Relaxed point defects in SrMg3SnN4 (Cm)

Each is one defect in a periodic cell, named by the atoms that it adds and removes. Nearby atoms may have rearranged, and its site needn't be the most stable one. Unless it was free, the lattice is the bulk crystal's, which may come from another functional.

One N vacancy (Mg24N31Sn8Sr8, charge +3), loosely relaxed in r2SCAN:
71
Lattice="-5.9782 -6.9054 6.0836 5.9782 -6.9054 -6.0836 6.1037 -6.9054 6.105" pbc="T T T"
N 6.787 -8.646 -3.918
Sn 4.809 -8.636 -3.265
Mg 7.119 -10.351 -2.716
N 4.863 -10.363 -2.053
N 4.959 -6.909 -2.013
Mg 9.076 -12.079 -0.983
Mg 3.076 -10.362 -0.99
Mg 3.124 -6.906 -0.969
N 1.94 -12.093 -0.916
N 7.947 -10.368 -0.862
N 1.969 -8.614 -0.88
N 1.97 -5.197 -0.878
Sr 5.889 -12.038 -0.078
Sr 5.916 -8.706 0.038
Sr 0.041 -6.906 0.035
Sr -0.007 -10.43 0.086
Sr -0.005 -3.38 0.092
Mg 8.813 -13.811 1.045
Mg 2.565 -12.084 1.093
N 3.736 -10.347 1.081
Mg 2.553 -8.62 1.138
N 3.728 -6.906 1.096
Mg 2.554 -5.192 1.14
N 3.818 -13.812 1.219
N 9.772 -12.068 1.166
Mg 8.555 -10.393 1.156
N 0.807 -12.071 2.164
N 6.812 -10.37 2.191
N 0.811 -8.628 2.217
N 0.811 -5.184 2.219
Sn -1.168 -12.084 2.822
Sn 4.811 -10.338 2.789
Sn -1.197 -8.639 2.78
Sn 4.862 -6.909 2.755
Sn -1.199 -5.17 2.777
Sn 4.111 -13.806 3.248
Mg 1.105 -13.811 3.306
Mg 7.203 -8.615 3.328
Mg 1.142 -10.366 3.367
Mg 1.088 -6.907 3.412
Mg 7.081 -15.774 3.557
Mg 7.084 -11.849 3.558
N 5.023 -15.563 4.029
N 5.028 -12.054 4.031
N -1.115 -10.354 4.029
N 4.894 -8.609 4.012
N -1.131 -6.903 4.006
N 2.536 -13.813 4.772
Mg -2.918 -6.906 5.042
Mg -2.9 -10.355 5.095
Mg 3.096 -8.638 5.101
Mg 3.25 -15.702 5.183
Mg 3.25 -11.923 5.179
N 1.969 -10.351 5.221
N -4.037 -8.625 5.168
N 1.897 -6.905 5.333
Sr -0.088 -8.678 6.002
Sr -0.062 -12.014 6.118
N 3.757 -15.574 7.224
Mg 2.691 -13.812 7.155
N 3.756 -12.049 7.221
N -2.241 -10.369 7.167
Mg 2.575 -10.325 7.239
Mg -3.414 -8.634 7.177
N 3.791 -8.648 7.249
N 0.882 -13.811 8.151
N 0.832 -10.348 8.273
Sn -1.167 -10.379 8.877
Mg 1.225 -12.101 9.411
N -1.083 -12.112 10.094
Sr 0.139 -13.813 12.139

One N vacancy (Mg24N31Sn8Sr8, charge +2, atomic moments summing to 0.3 μB), loosely relaxed in r2SCAN:
71
Lattice="-5.9782 -6.9054 6.0836 5.9782 -6.9054 -6.0836 6.1037 -6.9054 6.105" pbc="T T T"
N 6.792 -8.65 -3.906
Sn 4.805 -8.633 -3.283
Mg 7.115 -10.358 -2.708
N 4.857 -10.359 -2.059
N 4.955 -6.906 -2.023
Mg 9.089 -12.1 -0.965
Mg 3.064 -10.353 -1.001
Mg 3.1 -6.906 -0.988
N 1.94 -12.09 -0.915
N 7.945 -10.38 -0.855
N 1.944 -8.622 -0.871
N 1.945 -5.19 -0.871
Sr 5.92 -12.066 -0.037
Sr 0.007 -10.41 0.043
Sr 5.906 -8.723 0.031
Sr 0.043 -6.906 0.04
Sr 0.007 -3.402 0.042
Mg 8.713 -13.811 1.129
Mg 2.558 -12.076 1.095
N 9.799 -12.084 1.13
N 3.747 -10.347 1.087
Mg 2.553 -8.624 1.133
N 3.73 -6.906 1.089
Mg 2.553 -5.188 1.133
N 3.78 -13.811 1.218
Mg 8.565 -10.408 1.16
N 0.814 -12.067 2.178
N 6.832 -10.388 2.211
N 0.811 -8.624 2.223
N 0.811 -5.187 2.223
Sn -1.173 -12.083 2.801
Sn 4.835 -10.352 2.795
Sn -1.198 -8.637 2.784
Sn 4.863 -6.905 2.754
Sn -1.197 -5.175 2.785
Sn 4.138 -13.812 3.238
Mg 1.116 -13.811 3.308
Mg 7.208 -8.624 3.327
Mg 1.137 -10.359 3.375
Mg 1.096 -6.906 3.417
Mg 7.095 -15.623 3.49
Mg 7.095 -11.999 3.49
N 5.01 -15.572 4.048
N 5.01 -12.051 4.048
N -1.121 -10.358 4.025
N 4.9 -8.609 4.002
N -1.135 -6.906 4.016
N 2.539 -13.811 4.778
Mg -2.915 -10.364 5.082
Mg 3.111 -8.618 5.118
Mg -2.922 -6.906 5.061
Mg 3.24 -15.705 5.183
Mg 3.24 -11.918 5.183
N 1.967 -10.338 5.228
N -4.038 -8.626 5.169
N 1.905 -6.906 5.32
Sr -0.058 -8.652 6.047
Sr -0.072 -11.994 6.116
Sr 6.084 -6.906 6.06
N 3.752 -15.574 7.231
Mg 2.687 -13.811 7.156
N 3.752 -12.049 7.231
N -2.231 -10.37 7.17
Mg 2.587 -10.309 7.243
Mg -3.42 -8.641 7.179
N 3.82 -8.633 7.213
N 0.881 -13.811 8.149
N 0.854 -10.329 8.294
Sn -1.143 -10.366 8.877
Mg 1.229 -12.093 9.41
N -1.079 -12.108 10.086

One Mg vacancy (Mg23N32Sn8Sr8, charge -2), loosely relaxed in r2SCAN:
71
Lattice="-5.9782 -6.9054 6.0836 5.9782 -6.9054 -6.0836 6.1037 -6.9054 6.105" pbc="T T T"
N 6.705 -8.842 -4.137
Sn 4.867 -8.58 -3.316
Mg 7.139 -10.349 -2.758
N 4.697 -6.904 -2.074
N 4.878 -10.319 -2.031
Mg 3.09 -10.335 -0.957
Mg 3.007 -6.907 -0.962
N 2.002 -12.087 -0.925
Mg 9.128 -12.089 -0.924
N 7.99 -10.343 -0.891
N 1.882 -8.638 -0.843
N 1.884 -5.175 -0.845
Sr 6.088 -8.533 -0.157
Sr 0.067 -13.808 0.044
Sr 6.036 -12.052 0.014
Sr -0.056 -6.904 0.06
N 3.771 -13.811 1.075
Mg 2.546 -12.109 1.126
N 3.697 -10.365 1.146
Mg 8.599 -10.338 1.141
Mg 2.542 -8.632 1.146
N 3.716 -6.906 1.137
Mg 2.541 -5.18 1.145
Mg 8.581 -13.811 1.176
N 9.709 -12.083 1.176
N 0.731 -11.877 1.948
N 6.853 -10.367 2.23
N 6.838 -13.811 2.25
N 0.829 -8.596 2.252
N 0.829 -5.214 2.251
Sn 4.827 -13.813 2.8
Sn -1.109 -12.135 2.766
Sn 4.848 -10.347 2.799
Sn -1.17 -8.666 2.836
Sn 4.868 -6.905 2.801
Sn -1.17 -5.147 2.837
Mg 1.161 -10.368 3.326
Mg 7.169 -15.534 3.401
Mg 7.169 -12.087 3.4
Mg 7.182 -8.642 3.392
Mg 1.128 -6.905 3.415
N 4.89 -15.537 4.019
N 4.889 -12.087 4.017
N 4.915 -8.632 4.04
N -1.087 -6.906 4.033
N -1.1 -10.398 4.053
Mg 3.104 -15.477 5.101
Mg 3.105 -12.143 5.101
Mg -2.889 -10.38 5.126
Mg -2.857 -6.906 5.094
N 2.012 -10.373 5.193
N -3.977 -8.629 5.159
Mg 3.15 -8.628 5.16
N 1.989 -6.906 5.246
N 1.98 -13.81 5.384
Sr 0.111 -12.175 5.932
Sr 6.071 -17.268 6.116
Sr 6.072 -10.356 6.109
Sr 0.058 -8.658 6.101
N -2.284 -10.352 7.23
Mg 2.621 -10.378 7.225
Mg -3.434 -8.607 7.21
N 3.825 -15.542 7.251
Mg 2.644 -13.81 7.297
N 3.825 -12.079 7.252
N 3.732 -8.633 7.26
N 0.874 -10.349 8.314
N 0.892 -13.811 8.371
Sn -1.131 -10.368 8.881
Mg 1.204 -12.076 9.476
N -1.063 -12.083 10.123

One Mg vacancy (Mg23N32Sn8Sr8, charge -1, atomic moments summing to 0.7 μB), loosely relaxed in r2SCAN:
71
Lattice="-5.9782 -6.9054 6.0836 5.9782 -6.9054 -6.0836 6.1037 -6.9054 6.105" pbc="T T T"
N 6.738 -8.825 -4.094
Sn 4.883 -8.575 -3.308
Mg 7.135 -10.361 -2.748
N 4.866 -10.329 -2.048
N 4.759 -6.907 -2.037
Mg 3.079 -10.345 -0.975
Mg 3.023 -6.905 -0.976
N 1.982 -12.091 -0.924
Mg 9.131 -12.09 -0.925
N 7.973 -10.349 -0.876
N 1.894 -8.635 -0.855
N 1.894 -5.175 -0.855
Sr 5.987 -8.616 -0.08
Sr 6.03 -12.08 0.011
Sr -0.008 -10.377 0.014
Sr -0.016 -6.905 0.034
Sr -0.008 -3.432 0.015
Sr 0.071 -13.812 0.057
N 3.78 -13.811 1.056
Mg 2.557 -12.106 1.122
N 3.714 -10.357 1.124
Mg 2.54 -8.635 1.135
N 3.718 -6.905 1.127
Mg 2.54 -5.176 1.135
Mg 8.601 -13.81 1.169
N 9.736 -12.081 1.175
Mg 8.593 -10.357 1.156
N 0.76 -11.891 1.989
N 6.859 -13.811 2.245
N 6.844 -10.367 2.231
N 0.818 -8.6 2.233
N 0.818 -5.211 2.233
Sn 4.852 -13.809 2.768
Sn -1.095 -12.143 2.776
Sn 4.84 -10.356 2.796
Sn -1.175 -8.658 2.82
Sn 4.845 -6.906 2.805
Sn -1.175 -5.151 2.82
Mg 1.157 -10.355 3.336
Mg 7.183 -15.535 3.393
Mg 7.182 -12.087 3.393
Mg 7.16 -8.641 3.391
Mg 1.122 -6.906 3.402
N 4.879 -15.52 4.008
N 4.879 -12.1 4.01
N -1.112 -10.387 4.034
N 4.915 -8.634 4.03
N -1.109 -6.904 4.008
Mg 3.142 -15.549 5.133
Mg 3.141 -12.073 5.133
Mg -2.899 -10.371 5.108
Mg -2.87 -6.906 5.083
N 1.995 -10.367 5.208
N -3.996 -8.626 5.158
Mg 3.153 -8.625 5.159
N 1.989 -6.905 5.237
N 1.994 -13.811 5.401
Sr 0.01 -12.098 6.003
Sr 0.052 -8.633 6.094
N 3.796 -15.532 7.233
N 3.796 -12.089 7.232
N -2.263 -10.359 7.208
Mg 2.615 -10.359 7.24
Mg -3.421 -8.611 7.205
N 3.757 -8.635 7.258
Mg 2.666 -13.811 7.383
N 0.875 -13.81 8.323
N 0.866 -10.349 8.313
Sn -1.138 -10.36 8.88
Mg 1.182 -12.075 9.476
N -1.063 -12.084 10.114

One Sn vacancy (Mg24N32Sn7Sr8, charge -4), relaxed in r2SCAN:
71
Lattice="-5.9782 -6.9054 6.0836 5.9782 -6.9054 -6.0836 6.1037 -6.9054 6.105" pbc="T T T"
N 6.851 -8.621 -3.839
Sn 4.829 -8.62 -3.327
Mg 7.108 -10.368 -2.683
N 4.83 -10.33 -2.093
N 4.852 -6.905 -2.098
Mg 9.097 -12.077 -0.995
Mg 3.063 -10.355 -0.982
Mg 3.046 -6.906 -1.039
N 1.891 -12.065 -0.936
N 7.972 -10.346 -0.871
N 1.942 -8.633 -0.894
N 1.942 -5.178 -0.894
Sr 0.022 -10.37 -0.009
Sr 6.034 -8.726 0.016
Sr 0.022 -3.44 -0.009
Sr 5.894 -12.285 0.389
N 3.826 -13.811 0.881
N 9.903 -12.063 1.035
Mg 8.705 -13.811 1.115
Mg 2.634 -12.175 1.118
Mg 8.575 -10.413 1.129
N 3.707 -10.35 1.149
Mg 2.525 -8.611 1.1
N 3.715 -6.905 1.068
Mg 2.525 -5.2 1.1
N 7.066 -13.811 2.215
N 0.873 -12.094 2.245
N 6.806 -10.373 2.176
N 0.817 -8.649 2.231
N 0.817 -5.162 2.231
Sn -1.15 -12.096 2.757
Sn -1.189 -8.637 2.782
Sn 4.82 -6.906 2.756
Sn -1.189 -5.173 2.782
Sn 4.807 -10.403 2.885
Mg 7.143 -8.655 3.331
Mg 7.012 -15.451 3.412
Mg 1.208 -13.811 3.389
Mg 7.012 -12.17 3.412
Mg 1.129 -10.348 3.401
Mg 1.068 -6.906 3.421
N -1.148 -10.386 3.99
N 4.887 -8.583 3.983
N -1.129 -6.905 3.952
N 5.035 -15.783 4.309
N 5.036 -11.838 4.31
Mg 3.184 -15.552 5.121
Mg 3.184 -12.069 5.122
Mg -2.915 -10.361 5.102
N -4.087 -8.651 5.147
Mg 3.12 -8.639 5.089
Mg -2.901 -6.905 5.062
N 2.012 -13.811 5.238
N 1.993 -10.37 5.214
N 2.031 -6.906 5.193
Sr 5.907 -13.81 5.789
Sr 6.1 -6.905 6.008
Sr 0.055 -11.993 6.1
Sr -0.083 -8.436 6.471
N 3.924 -8.653 7.119
Mg 2.575 -13.811 7.226
N -2.272 -10.366 7.233
Mg 2.597 -10.304 7.213
Mg -3.344 -8.541 7.201
N 3.686 -15.547 7.294
N 3.686 -12.075 7.294
N 0.847 -13.811 8.281
N 0.828 -10.343 8.26
Sn -1.172 -10.312 8.968
Mg 1.164 -12.061 9.415
N -1.092 -12.133 10.066

One Sn vacancy (Mg24N32Sn7Sr8, charge -3, atomic moments summing to 0.7 μB), loosely relaxed in r2SCAN:
71
Lattice="-5.9782 -6.9054 6.0836 5.9782 -6.9054 -6.0836 6.1037 -6.9054 6.105" pbc="T T T"
N 6.842 -8.617 -3.83
Sn 4.815 -8.623 -3.314
Mg 7.109 -10.367 -2.677
N 4.841 -10.337 -2.082
N 4.849 -6.906 -2.089
Mg 9.111 -12.074 -0.991
Mg 3.069 -10.344 -0.987
Mg 3.047 -6.906 -1.027
N 1.93 -12.088 -0.91
N 7.962 -10.357 -0.854
N 1.934 -8.632 -0.911
N 1.934 -5.179 -0.911
Sr 6.038 -8.697 0.03
Sr 5.97 -12.217 0.282
N 3.795 -13.811 0.895
Mg 8.673 -13.811 1.114
Mg 2.602 -12.117 1.133
N 9.877 -12.074 1.059
Mg 8.583 -10.403 1.143
N 3.714 -10.347 1.142
Mg 2.524 -8.609 1.095
N 3.721 -6.905 1.077
Mg 2.524 -5.202 1.095
N 6.962 -13.811 2.151
N 6.815 -10.365 2.186
N 0.822 -8.651 2.228
N 0.822 -5.16 2.228
N 0.864 -12.099 2.253
Sn -1.163 -12.094 2.77
Sn -1.177 -8.639 2.782
Sn 4.829 -6.906 2.768
Sn -1.177 -5.171 2.782
Sn 4.816 -10.394 2.879
Mg 7.153 -8.652 3.347
Mg 6.987 -15.447 3.392
Mg 1.17 -13.811 3.416
Mg 6.987 -12.174 3.392
Mg 1.131 -10.35 3.408
Mg 1.098 -6.906 3.4
N -1.137 -10.379 4.001
N 4.907 -8.584 3.999
N -1.109 -6.905 3.974
N 5.018 -15.773 4.288
N 5.018 -11.847 4.288
Mg -2.904 -6.905 4.999
Mg 3.175 -15.557 5.12
Mg 3.175 -12.064 5.12
Mg -2.909 -10.373 5.097
Mg 3.133 -8.642 5.093
N 2.01 -13.811 5.244
N 1.984 -10.359 5.23
N -4.049 -8.629 5.173
N 2.038 -6.905 5.187
Sr 5.894 -13.81 5.79
Sr 6.071 -6.905 6.029
Sr 6.107 -17.253 6.092
Sr 0.06 -12.021 6.114
Sr 6.107 -10.368 6.092
Sr -0.008 -8.501 6.365
N 3.898 -8.642 7.143
Mg 2.584 -13.811 7.23
N -2.265 -10.37 7.226
Mg 2.605 -10.313 7.227
Mg -3.376 -8.599 7.217
N 3.703 -15.544 7.292
N 3.704 -12.078 7.292
N 0.863 -13.811 8.301
N 0.837 -10.352 8.27
Sn -1.162 -10.321 8.962
Mg 1.175 -12.064 9.431
N -1.072 -12.132 10.082

One interstitial N atom (Mg24N33Sn8Sr8, charge +1, atomic moments summing to 1.3 μB), loosely relaxed in r2SCAN:
73
Lattice="-5.9782 -6.9054 6.0836 5.9782 -6.9054 -6.0836 6.1037 -6.9054 6.105" pbc="T T T"
N 6.747 -8.604 -3.976
Sn 4.754 -8.62 -3.326
Mg 6.999 -10.374 -2.991
N 4.932 -10.373 -2.118
N 4.868 -6.902 -2.098
N 8.537 -10.394 -1.653
Mg 3.132 -10.373 -1.022
Mg 3.093 -6.905 -1.016
Mg 9.278 -12.251 -0.942
N 1.995 -12.097 -0.927
N 1.993 -8.65 -0.925
N 1.944 -5.195 -0.907
N 7.749 -10.339 -0.606
Sr 0.075 -10.374 -0.055
Sr 0.055 -6.902 -0.016
Sr 5.912 -12.19 0.057
Sr 5.906 -8.542 0.057
N 3.754 -13.823 1.095
Mg 8.566 -13.816 1.134
Mg 2.579 -12.096 1.091
N 9.746 -12.082 1.107
N 3.766 -10.372 1.087
Mg 2.579 -8.648 1.092
N 3.754 -6.922 1.095
Mg 2.563 -5.203 1.093
Mg 8.626 -10.369 1.343
N 0.765 -5.237 2.105
N 6.84 -13.809 2.194
N 0.831 -12.097 2.165
N 0.833 -8.648 2.169
N 6.843 -10.374 2.261
Sn -1.164 -12.097 2.748
Sn 4.852 -13.829 2.8
Sn 4.836 -10.373 2.807
Sn -1.161 -8.648 2.751
Sn 4.858 -6.915 2.797
Sn -1.226 -5.22 2.758
Mg 1.125 -13.831 3.348
Mg 1.154 -10.373 3.341
Mg 1.125 -6.913 3.349
Mg 7.194 -15.549 3.352
Mg 7.159 -12.111 3.384
Mg 7.159 -8.636 3.385
N 5.003 -15.539 4.029
N 4.911 -12.103 4.029
N -1.132 -10.373 3.968
N 4.91 -8.642 4.028
N -1.108 -6.937 3.988
Mg 3.286 -15.413 5.143
Mg 3.13 -12.107 5.113
Mg -2.896 -10.374 5.083
Mg 3.129 -8.638 5.113
Mg -2.883 -6.936 5.068
N 1.989 -13.855 5.188
N 1.99 -10.373 5.186
N -4.032 -8.646 5.177
N 1.987 -6.889 5.191
Sr 6.08 -10.375 6.022
Sr 0.049 -12.061 6.081
Sr 0.048 -8.681 6.082
Sr -5.915 -6.941 6.064
N 3.775 -15.566 7.192
Mg 2.589 -13.835 7.214
N 3.728 -12.109 7.21
N -2.265 -10.374 7.211
Mg 2.599 -10.372 7.198
Mg -3.412 -8.639 7.177
N 3.73 -8.636 7.21
N 0.865 -13.844 8.275
N 0.866 -10.372 8.272
Sn -1.122 -10.374 8.884
Mg 1.216 -12.104 9.434
N -0.967 -12.114 10.111

One interstitial N atom (Mg24N33Sn8Sr8, charge +3), loosely relaxed in r2SCAN:
73
Lattice="-5.9782 -6.9054 6.0836 5.9782 -6.9054 -6.0836 6.1037 -6.9054 6.105" pbc="T T T"
N 6.838 -8.656 -3.939
Sn 4.829 -8.656 -3.304
Mg 7.105 -10.357 -2.74
N 4.897 -6.928 -2.099
N 5.007 -10.357 -2.013
Mg 2.995 -3.451 -1.315
N 8.475 -10.358 -1.181
Mg 3.09 -6.92 -1.062
Mg 3.151 -10.358 -1
N 1.975 -12.057 -0.933
N 1.976 -8.657 -0.933
N 1.984 -5.16 -0.944
Mg 9.184 -12.308 -0.794
Sr 5.926 -12.146 0.048
Sr 5.925 -8.569 0.049
Sr 0.015 -6.864 -0.001
Sr 0.016 -0.036 0.001
Sr 0.168 -10.356 0.126
Mg 2.567 -5.205 1.042
N 3.745 -13.827 1.081
Mg 2.582 -12.097 1.093
N 3.723 -10.357 1.101
Mg 8.652 -10.357 1.123
Mg 2.582 -8.616 1.094
N 3.745 -6.885 1.082
Mg 8.542 -13.906 1.2
N 9.647 -12.144 1.216
N 6.844 -10.357 2.082
N 0.86 -5.152 2.145
N 6.8 -13.866 2.214
N 0.827 -12.095 2.161
N 0.827 -8.618 2.161
Sn -1.171 -12.109 2.75
Sn -1.17 -8.605 2.749
Sn 4.815 -13.815 2.803
Sn 4.854 -10.357 2.777
Sn 4.815 -6.9 2.803
Sn -1.15 -5.152 2.78
Mg 1.189 -13.84 3.319
Mg 7.176 -12.103 3.304
Mg 1.158 -10.357 3.335
Mg 7.175 -8.611 3.305
Mg 1.189 -6.874 3.319
Mg 7.016 -15.498 3.468
Sn 4.212 -17.264 3.649
N -1.113 -10.357 3.95
N 4.943 -12.071 4.008
N 4.943 -8.643 4.009
N -1.082 -6.88 3.984
N 4.981 -15.408 4.217
Mg -2.889 -6.889 5.021
Mg 3.167 -12.06 5.105
Mg 3.167 -8.654 5.106
N -3.994 -8.648 5.139
N 1.974 -13.755 5.21
N 1.989 -10.357 5.193
N 1.974 -6.96 5.21
Mg 3.206 -15.312 5.289
Sr 0.074 -12.212 5.825
Sr 0.074 -8.504 5.824
Sr 6.07 -10.356 6.062
Mg -3.41 -8.603 7.126
Mg 2.596 -10.358 7.156
N 3.67 -15.476 7.298
Mg 2.563 -13.714 7.283
N 3.764 -12.036 7.25
N -0.619 -10.357 7.344
N 3.763 -8.679 7.251
N -1.93 -10.356 7.647
N 0.342 -10.359 8.236
N 0.821 -13.754 8.298
Mg 1.036 -12.122 9.552
N -0.999 -12.214 10.301

One interstitial N atom (Mg24N33Sn8Sr8, charge -1), loosely relaxed in r2SCAN:
73
Lattice="-5.9782 -6.9054 6.0836 5.9782 -6.9054 -6.0836 6.1037 -6.9054 6.105" pbc="T T T"
N 6.641 -8.604 -3.949
Sn 4.672 -8.607 -3.294
Mg 6.93 -10.358 -2.794
N 4.808 -10.358 -2.096
N 8.735 -10.35 -2.097
N 4.81 -6.893 -2.046
Mg 9.139 -12.089 -1.025
Mg 3.074 -10.357 -0.958
N 1.958 -12.092 -0.86
N 1.959 -8.622 -0.86
Mg 3.06 -6.879 -0.918
N 1.911 -5.164 -0.854
N 7.837 -10.361 -0.747
Sr 12.061 -13.798 0.033
Sr 6.004 -12.137 0.016
Sr -0.001 -10.35 0.002
Sr 6.005 -8.617 0.017
Mg 8.542 -13.776 1.113
N 9.751 -12.077 1.132
N 3.713 -10.356 1.136
N 3.668 -13.834 1.193
Mg 2.537 -12.084 1.154
Mg 8.594 -10.36 1.188
Mg 2.538 -8.629 1.154
N 3.664 -6.878 1.198
Mg 2.516 -5.124 1.201
N 0.667 -5.204 2.136
N 6.822 -13.767 2.203
N 0.787 -12.076 2.225
N 6.84 -10.357 2.233
N 0.787 -8.641 2.223
Sn -1.217 -12.08 2.801
Sn 4.836 -10.362 2.815
Sn -1.217 -8.629 2.799
Sn -1.303 -5.204 2.787
Sn 4.837 -13.787 2.852
Sn 4.836 -6.93 2.855
Mg 7.133 -15.522 3.416
Mg 1.079 -13.827 3.368
Mg 7.168 -12.076 3.402
Mg 1.07 -10.359 3.416
Mg 7.167 -8.638 3.404
Mg 1.083 -6.89 3.362
N -1.164 -10.354 4.016
N -1.169 -6.914 4.039
N 5.056 -15.416 4.134
N 4.872 -12.052 4.07
N 4.873 -8.669 4.067
Mg 3.162 -15.53 5.062
Mg 3.07 -12.08 5.146
Mg 3.07 -8.636 5.145
N 1.964 -13.844 5.19
Mg -2.909 -10.357 5.153
N -4.07 -8.647 5.231
Mg -2.922 -6.931 5.164
N 1.968 -6.871 5.185
N 1.908 -10.358 5.256
Sr 6.083 -13.805 6.115
Sr 6.037 -10.349 6.091
Sr -0.032 -12.064 6.2
Sr -0.042 -8.692 6.205
N 3.773 -15.549 7.214
Mg 2.564 -13.851 7.2
N 3.64 -12.09 7.246
N -2.179 -10.354 7.197
N 3.641 -8.63 7.245
Mg 2.503 -10.36 7.27
Mg -3.464 -8.681 7.287
N 0.842 -13.853 8.288
N 0.77 -10.358 8.377
Sn -1.293 -10.358 9.075
Mg 1.151 -12.099 9.501
N -0.927 -12.203 10.218

One interstitial N atom (Mg24N33Sn8Sr8, charge -3), loosely relaxed in r2SCAN:
73
Lattice="-5.9782 -6.9054 6.0836 5.9782 -6.9054 -6.0836 6.1037 -6.9054 6.105" pbc="T T T"
N 6.893 -8.713 -3.837
Sn 4.876 -8.693 -3.318
Mg 7.345 -10.567 -2.769
N 4.827 -10.365 -2.063
N 4.887 -6.933 -2.141
Mg 9.166 -12.072 -0.982
Mg 3.094 -10.331 -0.975
Mg 3.104 -6.928 -1.033
N 2.091 -12.074 -0.893
N 1.896 -8.638 -0.901
N 1.985 -5.17 -0.938
N 7.881 -10.337 -0.761
Sr 6.036 -12.073 -0.009
Sr 5.961 -8.586 0.024
Sr 0.02 -6.878 -0.004
Sr 0.019 -3.469 -0.006
N 3.894 -6.989 0.923
N 3.717 -13.801 1.142
Mg 2.581 -12.076 1.109
N 3.717 -10.35 1.145
Mg 2.599 -8.595 1.093
Mg 2.651 -5.164 1.074
Mg 8.553 -13.824 1.183
N 9.642 -12.074 1.233
Mg 8.552 -10.324 1.188
N 0.564 -5.176 1.941
N 0.827 -12.078 2.187
N 0.912 -8.538 2.246
N 6.819 -13.831 2.297
N 6.819 -10.322 2.301
Sn 4.811 -13.839 2.839
Sn -1.183 -12.079 2.775
Sn 4.812 -10.313 2.841
Sn -1.104 -8.56 2.765
Sn -1.3 -5.167 2.775
Sn 4.683 -6.686 2.86
N 3.073 -5.128 3.034
Mg 1.341 -6.69 3.316
Mg 7.058 -15.602 3.397
Mg 1.143 -13.827 3.368
Mg 7.174 -12.076 3.371
Mg 1.139 -10.327 3.369
Mg 7.056 -8.547 3.395
N -1.089 -10.319 3.937
N 4.831 -15.605 4.007
N 4.831 -8.546 4.004
N -1.142 -6.881 4.018
N 4.883 -12.077 4.055
Mg -2.873 -10.316 5.04
Mg 3.097 -15.557 5.147
Mg 3.098 -8.594 5.142
Mg -2.881 -6.91 5.107
N 1.987 -13.812 5.206
Mg 3.108 -12.075 5.17
N 1.983 -10.338 5.21
N -4.078 -8.604 5.176
N 1.917 -6.901 5.309
Sr 6.11 -17.281 6.06
Sr -0.02 -8.651 6.103
Sr 0.011 -12.074 6.163
N -2.063 -10.245 6.979
N 3.797 -15.508 7.233
Mg 2.539 -13.821 7.238
Mg 2.539 -10.327 7.242
Mg -3.376 -8.654 7.169
N 3.798 -8.639 7.232
N 3.59 -12.074 7.265
N 0.787 -13.765 8.302
N 0.788 -10.39 8.314
Sn -1.298 -10.545 8.93
Mg 1.211 -12.08 9.517
N -0.654 -12.095 10.524
Sr 0.133 -13.802 12.153

One interstitial N atom (Mg24N33Sn8Sr8, charge +2, atomic moments summing to 0.7 μB), loosely relaxed in r2SCAN:
73
Lattice="-5.9782 -6.9054 6.0836 5.9782 -6.9054 -6.0836 6.1037 -6.9054 6.105" pbc="T T T"
N 6.756 -8.592 -3.981
Sn 4.757 -8.614 -3.326
N 4.964 -10.369 -2.099
N 4.871 -6.904 -2.092
N 8.489 -10.426 -1.624
Mg 3.133 -10.375 -1.022
Mg 3.084 -6.901 -1.022
Mg 9.345 -12.323 -0.903
N 1.998 -12.099 -0.931
N 1.987 -8.652 -0.933
N 1.933 -5.196 -0.907
N 7.808 -10.249 -0.643
Sr 0.08 -10.379 -0.051
Sr 0.083 -6.888 -0.011
Sr 5.857 -12.214 0.068
Sr 5.851 -8.526 0.073
N 3.757 -13.818 1.083
Mg 8.55 -13.821 1.15
Mg 2.575 -12.097 1.085
N 9.738 -12.078 1.117
N 3.755 -10.373 1.083
Mg 2.571 -8.65 1.087
N 3.75 -6.93 1.086
Mg 2.575 -5.2 1.086
Mg 8.65 -10.371 1.411
N 0.787 -5.231 2.118
N 6.827 -13.831 2.206
N 0.837 -12.102 2.164
N 6.834 -10.384 2.232
N 0.837 -8.639 2.169
Sn -1.153 -12.099 2.749
Sn 4.841 -13.846 2.796
Sn 4.829 -10.377 2.8
Sn -1.151 -8.648 2.757
Sn 4.852 -6.918 2.79
Sn -1.217 -5.215 2.763
Mg 0.987 -3.45 3.037
Mg 7.21 -15.561 3.343
Mg 1.128 -13.831 3.346
Mg 1.155 -10.373 3.331
Mg 7.139 -12.12 3.386
Mg 7.147 -8.639 3.38
Mg 1.135 -6.907 3.353
N 4.951 -15.579 4.021
N 4.905 -12.114 4.021
N -1.143 -10.375 3.965
N 4.907 -8.645 4.025
N -1.101 -6.931 3.99
Mg 3.132 -12.099 5.113
Mg -2.907 -10.375 5.082
Mg 3.127 -8.641 5.114
Mg -2.888 -6.941 5.058
Mg 3.344 -15.316 5.2
N 1.976 -13.852 5.201
N 1.984 -10.375 5.184
N -4.038 -8.647 5.172
N 1.982 -6.878 5.204
Sr 6.061 -10.369 6.005
Sr 0.043 -12.066 6.059
Sr 0.046 -8.681 6.064
Sr -5.891 -6.948 6.066
N 3.761 -15.563 7.207
Mg 2.574 -13.818 7.239
N 3.751 -12.11 7.203
N -2.256 -10.375 7.196
Mg 2.606 -10.376 7.195
Mg -3.402 -8.64 7.168
N 3.731 -8.634 7.21
N 0.858 -13.84 8.283
N 0.881 -10.378 8.269
Sn -1.099 -10.393 8.854
Mg 1.22 -12.107 9.437
N -0.976 -12.112 10.104
